Relaxed structures from a DFT study of interstitial O in a stack of amorphous Al2O3 between TaN(001) electrodes

They can include metastable forms and reference structures, such as a clean host or a free molecule. Learned potentials proposed many of the starting structures, and made any amorphous part.

A periodic cell (Al74N65O112Ta65), relaxed in r2SCAN:
316
Lattice="11.2093 0 0 0 11.2093 0 0.1236 -0.2526 26.5632" pbc="T T T"
N 3.599 6.16 0.041
N 7.096 0.229 0.113
Ta 1.949 1.457 0.134
Ta 6.516 2.31 0.055
Ta 10.85 3.066 0.097
N 1.83 3.649 0.068
Ta 4.092 4.047 0.109
Ta 8.302 5.081 0.056
Ta 5.826 6.721 0.087
N 9.592 9.689 0.053
Ta 4.978 11.03 0.115
Ta 9.268 0.651 0.188
Ta 1.396 5.821 0.165
Ta 10.027 7.496 0.163
Ta 3.124 8.211 0.163
Ta 0.487 10.271 0.192
Ta 4.578 2.066 2.049
Ta 8.739 2.933 2.002
Ta 10.346 5.458 2.002
N 7.591 9.264 1.96
N 2.584 1.533 2.146
Ta 7.801 7.087 2.099
Ta 1.671 3.45 2.226
Ta 6.023 4.421 2.209
Ta 3.389 6.299 2.215
N 5.597 6.631 2.222
Ta 1.036 7.758 2.225
N 3.17 8.575 2.209
Ta 5.39 8.857 2.194
N 0.553 9.733 2.227
Ta 9.649 9.899 2.206
Ta 2.423 10.673 2.215
N 4.693 10.988 2.162
Ta 6.928 0.157 2.332
N 6.732 2.35 2.314
N 1.322 5.539 2.332
N 9.971 7.623 2.347
N 9.019 0.816 2.364
Ta 11.161 1.165 2.351
N 10.788 3.318 2.357
N 3.807 4.131 2.363
N 8.209 4.979 2.401
Ta 7.293 9.331 4.09
Ta 2.038 1.443 4.248
N 4.285 1.845 4.322
N 6.149 4.717 4.334
N 10.473 5.441 4.284
Ta 5.623 6.86 4.336
Ta 3.021 8.313 4.297
Ta 0.392 10.292 4.315
Ta 4.902 11.053 4.323
N 8.65 2.778 4.409
N 3.588 6.127 4.411
N 7.747 7.181 4.424
N 2.627 10.526 4.43
Ta 9.176 0.555 4.519
Ta 6.459 2.446 4.515
N 1.77 3.639 4.509
Ta 4.086 3.95 4.508
Ta 1.432 5.922 4.456
N 0.819 8.067 4.463
N 5.153 8.954 4.503
N 9.469 9.594 4.482
N 7.002 0.273 4.63
Ta 10.7 3.397 4.599
Ta 8.293 5.032 4.611
Ta 9.897 7.439 4.577
N 11.169 1.232 4.666
O 7.324 9.271 6.124
N 2.28 1.411 6.461
Ta 6.155 4.436 6.508
N 1.219 5.64 6.541
N 5.605 6.682 6.54
N 3.221 8.501 6.469
N 0.407 10.053 6.539
Ta 4.329 2.018 6.631
N 3.906 4.206 6.632
Ta 10.245 5.363 6.552
Ta 3.331 6.351 6.552
N 4.785 11.047 6.6
N 9.149 0.786 6.747
N 6.51 2.193 6.67
Ta 8.522 3.013 6.668
N 10.76 3.184 6.68
N 10 7.564 6.712
Ta 1.043 7.909 6.66
Ta 1.769 3.523 6.779
Ta 5.34 8.926 6.803
Ta 9.4 9.726 6.755
Ta 2.595 10.522 6.836
Ta 7.013 0.109 6.879
Ta 0.181 1.024 6.897
N 8.157 5.196 7.041
Ta 7.773 7.297 6.995
N 5.917 4.362 8.587
Ta 1.418 5.87 8.629
Ta 5.429 6.82 8.725
Ta 3.049 8.532 8.707
Ta 6.422 2.298 8.772
Ta 10.95 3.334 8.751
Ta 3.776 4.037 8.752
N 3.472 6.281 8.759
Ta 10.059 7.807 8.798
Ta 0.565 10.273 8.778
Ta 8.994 0.603 8.914
Ta 2.142 1.692 8.876
N 4.32 1.919 8.887
N 8.578 2.941 8.882
N 10.463 5.466 8.886
Ta 4.922 10.912 8.88
N 1.717 3.812 9.035
N 1.007 8.033 9.019
Ta 7.445 9.415 9.012
N 11.154 1.185 9.141
Ta 7.706 5.235 9.116
N 5.214 8.831 9.089
N 9.646 9.836 9.058
N 2.697 10.719 9.14
N 6.921 0.269 9.213
N 8.151 7.314 9.219
N 6.251 6.082 10.329
O 6.638 2.785 10.82
O 9.217 1.234 10.915
Al 8.59 2.972 10.874
O 10.659 3.401 10.851
O 3.858 4.325 10.877
O 8.64 4.888 10.934
Al 10.557 5.4 10.914
O 1.254 5.91 10.851
O 10.387 7.394 10.898
O 1.724 1.724 10.992
Al 1.005 7.919 10.972
O 2.944 8.495 10.971
Al 2.773 10.416 11.033
O 4.608 10.836 10.991
Al 11.072 1.581 11.093
Al 7.152 7.454 11.07
O 7.642 9.187 11.09
O 0.883 9.897 11.064
Al 5.261 3.559 11.688
Al 2.537 5.064 11.822
O 5.7 7.995 12.13
Al 5.293 0.502 12.343
Al 4.012 7.853 12.3
O 4.399 2.087 12.366
O 2.661 0.017 12.624
O 7.129 0.29 12.612
Al 2.546 1.918 12.583
O 8.004 6.893 12.642
Al 8.098 9.952 12.595
O 11.109 0.687 12.707
O 8.564 3.142 12.692
O 10.279 5.661 12.715
Al 8.604 5.041 12.809
O 3.003 6.466 12.82
Al 10.056 7.512 12.829
O 0.703 7.966 12.792
O 9.778 9.409 12.762
Al 0.227 10.074 12.775
O 2.018 3.784 12.917
O 5.841 4.513 12.996
Al 8.029 1.64 13.379
Al 6.587 7.638 13.593
O 3.334 8.799 13.666
Al 2.041 7.611 13.889
O 4.867 -0.002 14.037
O 7.561 9.042 14.13
Al 3.168 10.483 14.138
O 1.756 1.758 14.312
Al 11.049 1.258 14.387
O 6.706 2.233 14.434
Al 6.576 4.002 14.426
O 1.032 9.931 14.407
O 9.123 0.777 14.484
O 8.097 4.926 14.517
Al 1.292 3.769 14.583
O 5.345 7.204 14.615
O 10.825 2.973 14.787
O 9.941 7.561 14.758
Al 5.63 1.066 15.217
O 1.587 7.153 15.506
Al 8.499 8.312 15.489
Al 11.066 6.539 15.751
O 2.844 11.051 15.794
Al 2.682 1.691 15.942
O 2.504 3.533 15.873
Al 8.591 0.18 16.047
O 11.224 0.517 16.033
O 4.469 2.103 16.017
Al 10.209 4.013 16.071
O 6.085 4.658 16.051
O 3.887 5.644 16.144
Al 5.467 6.477 16.13
Al 1.21 10.415 16.102
O 7.459 7.012 16.209
O 6.783 0.238 16.296
Al 7.91 5.243 16.309
Al 4.175 3.914 16.494
O 8.485 3.538 16.606
O 8.824 9.71 16.589
O 9.659 5.664 16.668
Al 2.52 6.352 16.838
O 9.241 1.123 17.407
O 1.8 1.519 17.518
Al 11.141 1.556 17.511
O 11.165 7.283 17.49
O 10.96 3.341 17.57
O 5.455 7.067 17.796
O 0.973 9.77 17.756
Al 8.184 2.433 17.902
O 2.916 7.699 17.912
Al 6.162 0.233 18.008
O 6.491 2.026 18.181
O 4.228 3.853 18.248
O 1.924 5.333 18.173
Al 9.702 6.53 18.305
O 4.871 10.377 18.333
Al 1.259 8.094 18.357
Al 8.705 9.678 18.406
O 8.569 7.941 18.537
O 8.012 5.604 18.574
Al 6.995 7.135 18.62
Al 0.544 4.418 18.715
O 7.465 10.809 19.057
Al 2.376 1.594 19.196
Al 4.351 7.557 19.213
O 11.166 1.095 19.277
Al 5.381 2.918 19.307
Al 0.509 10.562 19.347
O 4.14 1.555 19.436
O 10.098 9.828 19.387
O 8.788 2.93 19.507
O 1.71 3.281 19.544
Al 3.114 4.643 19.467
O 10.628 5.567 19.543
O 2.245 -0.161 19.666
Al 3.936 10.429 19.769
O 6.258 4.337 19.992
Al 7.97 4.48 19.971
O 6.167 7.891 19.971
O 4.059 6.016 20.055
O 1.101 7.762 20.057
O 3.503 8.773 20.311
Al 9.915 1.808 20.414
Al 7.374 0.118 20.885
O 6.349 1.807 20.919
O 4.052 3.609 20.875
O 9.153 0.409 21.113
O 1.619 5.162 21.125
Al 0.179 6.501 21.095
O 0.54 10.095 21.145
Al 5.113 5.06 21.239
Al 9.827 9.675 21.182
O 4.642 -0.132 21.268
O 2.343 1.662 21.34
Al 4.294 1.724 21.278
O 10.824 3.022 21.313
Al 1.43 3.316 21.37
Al 2 8.67 21.377
O 7.879 9.52 21.406
O 10.169 7.836 21.484
O 8.401 4.984 21.558
Al 6.746 8.059 21.683
Al 1.619 0.129 21.888
O 5.916 6.433 22.039
Al 9.643 3.984 22.364
O 10.785 5.367 22.63
O 1.48 7.386 22.575
O 2.604 10.053 22.618
O 6.839 0.155 22.725
O 8.505 2.628 22.716
O 5.393 8.755 22.75
Al 6.622 2.321 22.763
Al 5.213 10.513 22.841
O 6.107 4.151 22.874
Al 1.967 5.407 22.933
O 7.944 7.301 22.895
O 0.424 0.834 22.982
O 4.788 1.887 22.969
O 1.74 3.567 23.102
Al 7.354 5.61 23.051
O 3.747 5.658 23.078
Al 9.534 7.896 23.128
O 9.81 9.743 23.118
Al 4.691 7.239 23.463
Al 8.186 10.524 23.511
Al 0.987 2.227 24.008
Al 10.855 10.948 24.149
Al 4.859 4.595 24.163
O 8.691 4.925 24.266
O 10.628 3.086 24.39
Al 10.58 5.354 24.441
Al 1.186 7.705 24.432
O 4.496 10.885 24.434
O 9.161 0.506 24.465
Al 8.775 2.331 24.472
O 5.761 6.228 24.545
O 10.478 7.277 24.485
O 3.204 8.145 24.504
Al 2.818 10.012 24.472
O 2.436 1.31 24.572
Al 4.171 1.691 24.578
O 6.918 2.123 24.575
O 1.311 5.814 24.573
O 7.557 9.34 24.57
O 0.924 9.634 24.557
N 0.135 0.734 25.759
N 10.617 5.051 26.32
N 4.404 1.603 26.445
N 8.791 2.59 26.371
N 8.049 6.962 26.408
Ta 7.485 9.011 26.435
N 1.108 7.78 26.467
N 5.365 8.597 26.527
N 2.821 10.269 26.462
N 6.335 4.289 26.558

A periodic cell (Al74N65O112Ta65), relaxed in r2SCAN:
316
Lattice="11.2093 0 0 0 11.2093 0 0.1236 -0.2526 26.5632" pbc="T T T"
N 1.854 3.637 0.042
Ta 7.33 9.29 0.038
Ta 1.975 1.436 0.136
Ta 6.524 2.386 0.083
Ta 10.877 3.066 0.119
Ta 4.113 4 0.118
N 6.2 4.601 0.077
Ta 8.334 5.055 0.112
N 3.578 6.187 0.055
Ta 5.79 6.793 0.088
Ta 3.227 8.29 0.126
Ta 4.977 10.899 0.095
N 7.057 0.254 0.181
Ta 9.275 0.657 0.232
Ta 1.408 5.828 0.176
Ta 9.983 7.499 0.197
N 9.556 9.686 0.158
Ta 0.472 10.265 0.21
Ta 10.324 5.459 2.023
Ta 5.348 8.877 2.026
N 2.603 1.534 2.14
Ta 4.589 2.06 2.052
Ta 8.733 2.916 2.053
Ta 1.683 3.441 2.208
Ta 3.407 6.312 2.239
Ta 7.854 7.106 2.198
Ta 1.036 7.727 2.182
N 3.161 8.556 2.195
N 0.593 9.716 2.217
Ta 2.471 10.669 2.215
N 4.701 11.017 2.157
N 6.732 2.321 2.305
N 10.796 3.323 2.336
N 3.84 4.133 2.33
Ta 6.048 4.428 2.271
N 1.342 5.522 2.318
N 5.643 6.652 2.265
N 7.572 9.246 2.348
Ta 9.689 9.896 2.29
Ta 6.9 0.1 2.419
N 9.031 0.781 2.411
Ta 11.186 1.161 2.359
N 8.203 4.982 2.403
N 10.007 7.649 2.364
Ta 2.118 1.458 4.25
N 6.22 4.714 4.347
N 10.515 5.416 4.283
Ta 2.998 8.258 4.301
N 5.117 8.86 4.275
Ta 0.497 10.3 4.28
N 4.34 1.825 4.369
N 8.685 2.776 4.4
Ta 1.462 5.905 4.419
N 3.647 6.134 4.418
N 0.847 8.069 4.449
N 2.702 10.534 4.402
Ta 4.977 10.968 4.361
Ta 6.487 2.459 4.486
N 1.813 3.64 4.497
Ta 4.123 3.977 4.451
Ta 5.717 6.843 4.479
N 7.848 7.146 4.515
Ta 10.006 7.43 4.545
N 9.546 9.617 4.513
Ta 9.253 0.592 4.574
Ta 10.765 3.369 4.555
Ta 7.287 9.296 4.551
N 7.094 0.299 4.664
N 0.052 1.228 4.66
Ta 8.358 5.002 4.65
N 2.32 1.45 6.48
Ta 6.064 4.377 6.482
N 1.224 5.618 6.5
N 3.167 8.51 6.467
N 0.722 10.054 6.488
N 10.796 3.152 6.637
N 3.858 4.162 6.595
Ta 10.281 5.351 6.569
Ta 3.324 6.306 6.557
N 5.524 6.551 6.559
N 9.981 7.602 6.65
Ta 5.278 8.845 6.571
N 4.771 11.04 6.621
Ta 4.408 2.008 6.695
N 6.605 2.204 6.652
Ta 8.597 3.033 6.656
Ta 1.055 7.87 6.669
O 7.967 9.341 6.668
Ta 9.886 9.934 6.691
N 9.099 0.792 6.791
Ta 1.765 3.546 6.788
Ta 7.631 7.209 6.806
Ta 6.922 0.077 6.872
Ta 0.181 1.006 6.875
Ta 2.675 10.552 6.881
N 8.109 5.151 6.963
N 5.942 4.39 8.577
Ta 1.432 5.909 8.617
Ta 10.964 3.34 8.729
Ta 3.811 4.009 8.746
Ta 5.451 6.819 8.671
Ta 10.173 7.774 8.729
Ta 3.097 8.508 8.709
Ta 6.43 2.32 8.769
N 3.497 6.265 8.762
Ta 7.358 9.417 8.838
Ta 0.589 10.236 8.783
Ta 9.017 0.6 8.909
Ta 2.165 1.716 8.891
N 8.593 2.971 8.865
N 10.451 5.481 8.871
N 8.178 7.368 8.913
N 9.594 9.812 8.916
Ta 4.94 11.002 8.886
N 4.328 1.905 8.98
N 1.732 3.843 9.026
N 1.081 8.055 9.037
N 5.222 8.855 8.953
N 11.168 1.176 9.136
Ta 7.763 5.295 9.051
N 2.72 10.709 9.126
N 6.968 0.296 9.18
N 6.343 6.151 10.266
O 6.65 2.799 10.811
Al 8.598 2.996 10.841
O 10.666 3.417 10.834
O 1.258 5.93 10.846
O 9.221 1.248 10.899
O 3.876 4.349 10.874
O 8.648 4.916 10.904
Al 10.562 5.409 10.895
O 10.379 7.399 10.859
O 1.726 1.751 10.988
Al 1.021 7.914 10.975
O 2.987 8.492 10.996
O 7.609 9.213 10.959
O 0.895 9.895 11.048
Al 2.801 10.393 11.022
O 4.641 10.823 10.978
Al 11.078 1.601 11.079
Al 7.114 7.515 11.103
Al 5.262 3.553 11.672
Al 2.543 5.077 11.814
O 5.708 8.019 12.155
Al 5.292 0.506 12.337
O 4.401 2.089 12.351
Al 4.023 7.846 12.368
Al 8.071 9.954 12.504
O 2.679 0.024 12.599
O 7.127 0.297 12.571
Al 2.548 1.927 12.573
O 8.01 6.932 12.63
O 11.107 0.698 12.688
O 8.571 3.153 12.66
O 10.277 5.677 12.694
O 9.753 9.42 12.689
Al 8.606 5.046 12.773
O 2.982 6.473 12.837
Al 10.038 7.524 12.8
O 0.684 7.98 12.779
Al 0.207 10.083 12.75
O 2.021 3.794 12.906
O 5.837 4.535 12.962
Al 8.033 1.647 13.341
Al 6.596 7.641 13.637
O 3.303 8.816 13.686
Al 2.008 7.628 13.893
O 4.868 0.006 14.03
O 7.559 9.079 14.088
Al 3.162 10.506 14.13
O 1.756 1.766 14.296
Al 11.039 1.266 14.375
O 6.697 2.238 14.393
Al 6.564 4.006 14.389
O 0.995 9.954 14.39
O 9.121 0.8 14.467
O 8.088 4.924 14.469
Al 1.289 3.768 14.567
O 5.272 7.224 14.571
O 9.944 7.595 14.733
O 10.825 2.985 14.784
Al 5.629 1.083 15.205
O 1.565 7.168 15.508
Al 8.505 8.357 15.453
Al 11.043 6.562 15.749
O 2.827 -0.148 15.782
Al 2.672 1.701 15.937
O 2.493 3.543 15.861
Al 8.585 0.21 16.034
O 11.221 0.539 16.026
O 4.462 2.118 15.999
O 6.072 4.681 16.006
Al 10.208 4.038 16.067
O 3.868 5.656 16.143
Al 5.441 6.499 16.095
O 7.429 7.033 16.063
Al 1.191 10.424 16.091
Al 7.894 5.268 16.24
O 6.778 0.265 16.287
Al 4.16 3.927 16.482
O 8.47 3.569 16.587
O 9.62 5.698 16.65
O 8.824 9.739 16.568
Al 2.494 6.353 16.838
O 9.235 1.159 17.386
O 1.798 1.536 17.514
Al 11.135 1.579 17.503
O 11.147 7.287 17.491
O 10.947 3.366 17.572
O 0.961 9.775 17.742
O 5.463 7.08 17.767
Al 8.174 2.462 17.888
O 2.901 7.699 17.912
Al 6.156 0.251 18.006
O 6.481 2.049 18.176
O 4.211 3.861 18.237
O 1.906 5.336 18.176
Al 9.676 6.539 18.3
O 4.866 10.39 18.329
Al 1.242 8.103 18.357
Al 8.691 9.689 18.393
O 8.525 7.951 18.472
O 7.997 5.624 18.594
Al 6.968 7.135 18.649
Al 0.525 4.431 18.737
O 7.467 10.833 19.033
Al 2.374 1.594 19.196
Al 4.333 7.554 19.205
O 11.153 1.099 19.262
Al 5.361 2.932 19.292
Al 0.491 10.565 19.341
O 4.143 1.557 19.439
O 10.089 9.808 19.373
O 8.783 2.943 19.498
O 1.703 3.28 19.544
Al 3.095 4.644 19.468
O 10.604 5.586 19.549
O 2.236 -0.162 19.649
Al 3.927 10.425 19.766
O 6.251 4.328 19.996
Al 7.964 4.484 19.976
O 4.053 6.01 20.046
O 6.118 7.878 19.975
O 1.075 7.775 20.058
O 3.483 8.771 20.304
Al 9.903 1.809 20.399
Al 7.386 0.083 20.898
O 4.05 3.602 20.874
O 6.373 1.775 20.951
O 9.156 0.403 21.09
O 1.609 5.16 21.12
Al 0.16 6.523 21.12
O 0.516 10.115 21.142
Al 5.103 5.055 21.24
Al 9.786 9.686 21.181
O 4.641 -0.144 21.269
O 2.34 1.657 21.336
Al 4.309 1.712 21.284
O 10.819 3.021 21.302
O 7.867 9.476 21.294
Al 1.427 3.312 21.371
Al 1.979 8.676 21.375
O 10.159 7.858 21.531
O 8.395 4.979 21.566
Al 6.739 8.053 21.675
Al 1.594 0.139 21.889
O 5.911 6.422 22.042
Al 9.647 3.984 22.359
O 10.787 5.362 22.64
O 1.46 7.38 22.568
O 2.577 10.056 22.607
O 8.522 2.622 22.732
O 6.866 0.082 22.757
Al 6.638 2.327 22.772
O 5.391 8.74 22.751
Al 5.219 10.494 22.838
O 6.106 4.143 22.878
Al 1.951 5.41 22.931
O 7.926 7.301 22.9
O 0.419 0.851 22.999
O 4.809 1.868 22.978
O 1.744 3.566 23.101
O 3.738 5.648 23.078
Al 7.351 5.605 23.06
O 9.75 9.788 23.132
Al 9.493 7.941 23.173
Al 4.69 7.228 23.464
Al 8.156 10.534 23.694
Al 1.006 2.236 24.027
Al 4.849 4.578 24.164
Al 10.846 10.967 24.16
O 8.693 4.912 24.279
O 10.645 3.092 24.419
Al 1.176 7.702 24.447
Al 2.793 10.017 24.447
O 4.489 10.866 24.423
O 9.164 0.531 24.541
Al 8.791 2.367 24.496
Al 10.571 5.36 24.453
O 10.451 7.285 24.511
O 3.165 8.146 24.478
O 2.451 1.293 24.574
Al 4.198 1.655 24.59
O 6.936 2.136 24.593
O 1.297 5.815 24.574
O 5.748 6.206 24.554
O 0.892 9.636 24.562
O 7.608 9.277 24.685
N 0.144 0.74 25.782
N 10.63 5.061 26.343
N 5.352 8.575 26.3
N 8.817 2.587 26.399
N 2.811 10.252 26.439
N 4.464 1.544 26.452
N 8.01 6.938 26.516
N 1.131 7.76 26.479

A periodic cell (Al74N65O112Ta65), relaxed in r2SCAN:
316
Lattice="11.2093 0 0 0 11.2093 0 0.1236 -0.2526 26.5632" pbc="T T T"
Ta 6.568 2.383 0.049
N 3.537 6.182 0.034
N 9.57 9.682 0.041
N 7.026 0.259 0.128
Ta 1.933 1.456 0.129
Ta 10.831 3.055 0.088
N 1.823 3.641 0.063
Ta 4.104 4.085 0.078
Ta 9.956 7.494 0.13
Ta 4.925 10.865 0.12
Ta 9.233 0.644 0.176
Ta 1.3 5.768 0.181
Ta 3.195 8.274 0.173
Ta 0.472 10.254 0.198
Ta 7.845 7.032 1.948
Ta 8.694 2.876 1.978
Ta 10.484 5.467 2.023
Ta 5.308 8.882 2.047
N 7.533 9.218 1.988
N 2.57 1.544 2.12
Ta 4.564 2.1 2.079
Ta 6.036 4.459 2.079
Ta 1.66 3.454 2.219
N 8.283 4.948 2.218
Ta 3.441 6.347 2.188
N 5.645 6.674 2.219
N 0.535 9.736 2.232
Ta 9.638 9.895 2.187
Ta 2.419 10.68 2.234
N 4.675 11.037 2.187
Ta 6.901 0.166 2.346
N 6.696 2.344 2.302
N 10.757 3.31 2.347
N 3.816 4.144 2.338
N 9.971 7.608 2.319
Ta 1.017 7.755 2.253
N 3.124 8.574 2.27
N 9.003 0.792 2.378
Ta 11.147 1.167 2.35
N 1.431 5.551 2.366
N 7.781 7.193 4.062
Ta 7.296 9.35 4.075
Ta 2.039 1.467 4.244
N 6.103 4.507 4.245
N 4.219 1.827 4.26
N 8.592 2.83 4.344
N 10.471 5.416 4.339
Ta 0.381 10.303 4.314
N 3.658 6.193 4.383
Ta 2.964 8.328 4.363
N 5.2 8.839 4.395
N 2.623 10.543 4.447
Ta 4.924 11.026 4.351
Ta 6.383 2.363 4.485
N 1.769 3.671 4.496
Ta 3.973 3.97 4.505
Ta 8.225 5.086 4.462
Ta 1.446 5.956 4.474
Ta 5.797 6.615 4.523
N 0.748 8.078 4.481
N 9.476 9.627 4.458
Ta 9.119 0.582 4.563
Ta 10.636 3.334 4.63
Ta 9.82 7.418 4.609
N 7.004 0.249 4.7
N 11.151 1.225 4.683
O 7.454 8.847 6.004
N 2.258 1.471 6.473
Ta 4.364 2.078 6.497
Ta 6.257 4.679 6.458
N 3.316 8.542 6.489
N 6.528 2.51 6.624
Ta 8.634 3.109 6.641
N 4.029 4.287 6.62
Ta 10.19 5.416 6.612
N 1.176 5.748 6.578
Ta 3.356 6.387 6.559
N 5.617 6.837 6.638
N 0.368 10.125 6.56
N 4.765 11.121 6.587
N 10.886 3.268 6.674
N 10.014 7.634 6.741
Ta 1.058 8.014 6.659
N 9.149 0.84 6.764
Ta 1.865 3.633 6.751
Ta 5.491 9.05 6.769
Ta 9.293 9.771 6.758
Ta 2.612 10.561 6.814
Ta 0.165 1.076 6.933
Ta 6.973 0.332 6.973
Ta 7.813 7.174 7.109
N 8.198 5.125 7.382
N 5.895 4.417 8.57
Ta 6.441 2.298 8.744
Ta 10.891 3.338 8.746
Ta 3.786 4.078 8.726
Ta 1.446 5.816 8.656
Ta 3.042 8.557 8.681
N 4.33 1.993 8.794
N 3.465 6.317 8.779
Ta 5.408 6.876 8.765
Ta 10.03 7.815 8.836
Ta 0.586 10.296 8.782
Ta 8.984 0.65 8.945
Ta 2.104 1.701 8.857
N 8.603 2.92 8.916
N 10.527 5.493 8.916
Ta 4.913 10.96 8.877
N 1.689 3.78 9.033
N 0.993 8.037 8.996
N 5.213 8.887 9.023
Ta 7.458 9.451 9.015
N 9.659 9.845 9.033
N 2.702 10.746 9.133
N 11.151 1.174 9.18
N 6.921 0.271 9.287
Ta 7.59 5.186 9.306
N 8.164 7.29 9.316
N 6.155 6.169 10.409
O 6.667 2.881 10.805
Al 8.623 2.968 10.92
O 10.655 3.404 10.87
O 3.853 4.313 10.869
Al 10.584 5.413 10.935
O 1.273 5.911 10.867
O 10.411 7.409 10.92
O 9.225 1.233 10.964
O 1.733 1.719 11
O 8.66 4.893 11.002
Al 1.025 7.929 10.966
O 2.958 8.505 10.959
Al 2.777 10.43 11.032
O 4.602 10.85 10.984
Al 11.086 1.582 11.113
Al 7.159 7.505 11.105
O 7.677 9.217 11.114
O 0.896 9.903 11.06
Al 5.255 3.562 11.699
Al 2.557 5.062 11.837
O 5.716 8.087 12.169
Al 4.03 7.867 12.293
Al 5.293 0.486 12.353
O 4.411 2.076 12.358
O 2.665 0.012 12.631
O 7.126 0.304 12.63
Al 2.554 1.915 12.59
Al 8.125 9.978 12.618
O 11.126 0.68 12.719
O 8.569 3.152 12.736
O 10.305 5.679 12.741
O 8.008 6.91 12.666
O 3.031 6.472 12.815
Al 10.075 7.532 12.843
O 0.729 7.981 12.792
O 9.802 9.419 12.784
Al 0.256 10.072 12.783
O 2.03 3.784 12.931
Al 8.634 5.057 12.861
O 5.798 4.501 13.032
Al 8.027 1.646 13.406
Al 6.599 7.677 13.616
O 3.35 8.798 13.67
Al 2.062 7.608 13.888
O 4.863 -0.006 14.044
Al 3.161 10.477 14.15
O 7.586 9.064 14.159
O 1.76 1.752 14.317
Al 11.054 1.252 14.394
Al 6.575 4.01 14.446
O 1.06 9.93 14.417
O 9.123 0.761 14.489
O 6.71 2.239 14.463
O 8.087 4.948 14.547
Al 1.289 3.77 14.593
O 5.367 7.201 14.627
O 10.821 2.967 14.785
O 9.953 7.562 14.767
Al 5.628 1.063 15.221
O 1.591 7.148 15.498
Al 8.515 8.307 15.507
Al 11.075 6.524 15.745
O 2.853 11.048 15.809
O 2.487 3.519 15.89
Al 8.584 0.163 16.05
O 11.226 0.507 16.035
Al 2.677 1.682 15.95
O 4.463 2.1 16.015
Al 10.2 4 16.073
O 6.083 4.661 16.073
O 3.868 5.626 16.125
Al 5.444 6.453 16.129
Al 1.219 10.412 16.114
O 6.776 0.219 16.294
O 7.473 7.027 16.262
Al 7.905 5.242 16.36
Al 4.159 3.901 16.494
O 8.48 3.527 16.607
O 8.831 9.701 16.607
O 9.671 5.651 16.666
Al 2.511 6.343 16.834
O 9.236 1.111 17.404
O 1.792 1.5 17.526
Al 11.134 1.545 17.513
O 11.166 7.28 17.484
O 10.954 3.329 17.568
O 5.427 7.053 17.782
O 0.973 9.766 17.765
Al 8.171 2.415 17.895
O 2.908 7.692 17.907
Al 6.148 0.215 18.004
O 6.478 2.009 18.171
O 4.213 3.836 18.244
O 1.912 5.326 18.169
Al 9.705 6.529 18.296
O 4.858 10.362 18.339
Al 1.256 8.088 18.358
Al 8.698 9.668 18.416
O 7.992 5.59 18.521
Al 6.988 7.145 18.563
O 8.577 7.93 18.562
Al 0.533 4.411 18.712
O 7.456 10.802 19.052
Al 2.364 1.585 19.203
Al 4.344 7.551 19.206
O 11.157 1.089 19.281
Al 5.369 2.897 19.301
O 4.127 1.538 19.436
O 10.091 9.826 19.387
Al 0.498 10.555 19.351
O 8.774 2.924 19.497
O 1.701 3.274 19.538
Al 3.102 4.632 19.458
O 10.61 5.559 19.536
O 2.231 -0.17 19.686
Al 3.924 10.418 19.777
Al 7.955 4.48 19.935
O 6.163 7.89 19.935
O 6.246 4.325 19.96
O 4.046 6.006 20.039
O 1.087 7.753 20.057
O 3.489 8.759 20.31
Al 9.901 1.805 20.411
Al 7.366 0.111 20.874
O 6.331 1.802 20.904
O 4.042 3.599 20.867
O 9.142 0.405 21.11
O 1.598 5.157 21.115
Al 0.162 6.495 21.09
O 0.521 10.085 21.147
Al 5.109 5.048 21.207
Al 9.817 9.665 21.18
O 4.623 -0.138 21.276
O 2.33 1.661 21.337
Al 4.281 1.717 21.282
O 10.813 3.023 21.3
Al 1.418 3.315 21.361
Al 1.983 8.655 21.38
O 7.868 9.516 21.391
O 8.378 4.997 21.519
O 10.155 7.829 21.482
Al 6.732 8.056 21.655
Al 1.609 0.12 21.87
O 5.903 6.428 21.996
Al 9.617 3.998 22.322
O 10.765 5.363 22.615
O 1.462 7.365 22.579
O 2.578 10.038 22.609
O 6.832 0.159 22.705
Al 6.613 2.312 22.747
O 8.504 2.627 22.68
O 5.372 8.746 22.723
O 6.089 4.141 22.836
Al 5.214 10.505 22.842
Al 1.941 5.407 22.926
O 7.923 7.303 22.883
O 0.433 0.825 22.987
O 4.781 1.873 22.975
Al 7.32 5.616 23.019
O 1.738 3.566 23.089
O 3.719 5.659 23.059
Al 9.515 7.891 23.125
O 9.797 9.737 23.114
Al 4.66 7.238 23.433
Al 8.178 10.531 23.497
Al 0.999 2.227 23.997
Al 4.834 4.579 24.12
Al 10.85 10.936 24.146
O 8.669 4.909 24.219
Al 8.782 2.325 24.433
O 10.643 3.086 24.392
Al 10.561 5.335 24.426
Al 2.796 9.992 24.449
O 4.475 10.864 24.429
O 9.159 0.507 24.451
O 6.931 2.115 24.549
O 5.744 6.213 24.474
O 10.465 7.268 24.477
Al 1.179 7.683 24.454
O 3.162 8.133 24.493
O 2.445 1.32 24.591
Al 4.194 1.665 24.602
O 1.264 5.78 24.579
O 7.514 9.38 24.552
O 0.907 9.615 24.567
N 11.328 0.709 25.761
N 8.809 2.597 26.326
N 10.519 5.042 26.325
N 8.004 6.993 26.273
N 5.345 8.499 26.321
N 6.299 4.306 26.367
Ta 7.408 9.046 26.423
N 4.495 1.586 26.472
Ta 8.321 4.827 26.518
N 1.117 7.737 26.502
N 2.8 10.264 26.457
Ta 5.941 6.457 26.556
